Relaxed structures: SnSe2 on BiI3

In the stack, the two sheets are strained by up to about 3% to share a cell.

The stack (Bi6I18Se26Sn13), relaxed in r2SCAN+rVV10:
63
Lattice="13.4447 0 0 -6.7224 11.6435 0 0 0 24.415" pbc="T T F"
I 4.417 2.547 7.04
I 9.031 2.551 7.041
I -0.001 2.665 7.043
I -2.31 6.434 7.04
I 2.306 6.427 7.039
I 6.721 6.546 7.041
I -4.414 10.312 7.042
I 4.415 10.311 7.042
I 0.004 10.426 7.039
Bi 4.481 0 8.805
Bi 2.244 3.888 8.804
Bi 11.201 3.88 8.806
Bi -4.478 7.758 8.809
Bi 4.485 7.763 8.809
Bi 2.234 11.641 8.807
I 6.722 1.217 10.585
I 2.317 1.323 10.559
I 11.131 1.342 10.568
I 0.012 5.107 10.566
I 4.425 5.212 10.578
I 9.028 5.216 10.586
I 6.71 8.972 10.577
I -2.31 9.086 10.581
I 2.299 9.099 10.581
Se 11.695 0.76 14.239
Se 1.853 1.669 14.244
Se 5.476 2.561 14.221
Se 9.102 3.448 14.222
Se -0.736 4.341 14.236
Se 2.882 5.244 14.228
Se 6.516 6.142 14.218
Se -3.307 7.04 14.221
Se 0.307 7.931 14.218
Se 3.939 8.825 14.225
Se 7.559 9.733 14.232
Se -2.275 10.632 14.226
Se 1.352 11.51 14.221
Sn 0.309 0.17 15.849
Sn 3.93 1.068 15.841
Sn 7.551 1.961 15.83
Sn 11.168 2.857 15.844
Sn 1.342 3.753 15.846
Sn 4.966 4.648 15.831
Sn 8.584 5.545 15.829
Sn -1.242 6.439 15.835
Sn 2.379 7.333 15.833
Sn 5.999 8.231 15.834
Sn -3.826 9.129 15.835
Sn -0.207 10.023 15.831
Sn 3.413 10.914 15.837
Se 6.004 0.471 17.443
Se 9.617 1.363 17.444
Se 3.415 3.156 17.446
Se 7.034 4.051 17.44
Se -2.797 4.95 17.447
Se 0.826 5.845 17.446
Se 4.446 6.733 17.442
Se 8.065 7.633 17.441
Se -1.758 8.53 17.442
Se 1.86 9.423 17.441
Se 5.48 10.316 17.449
Se -4.341 11.214 17.45
Se -0.21 2.262 17.455
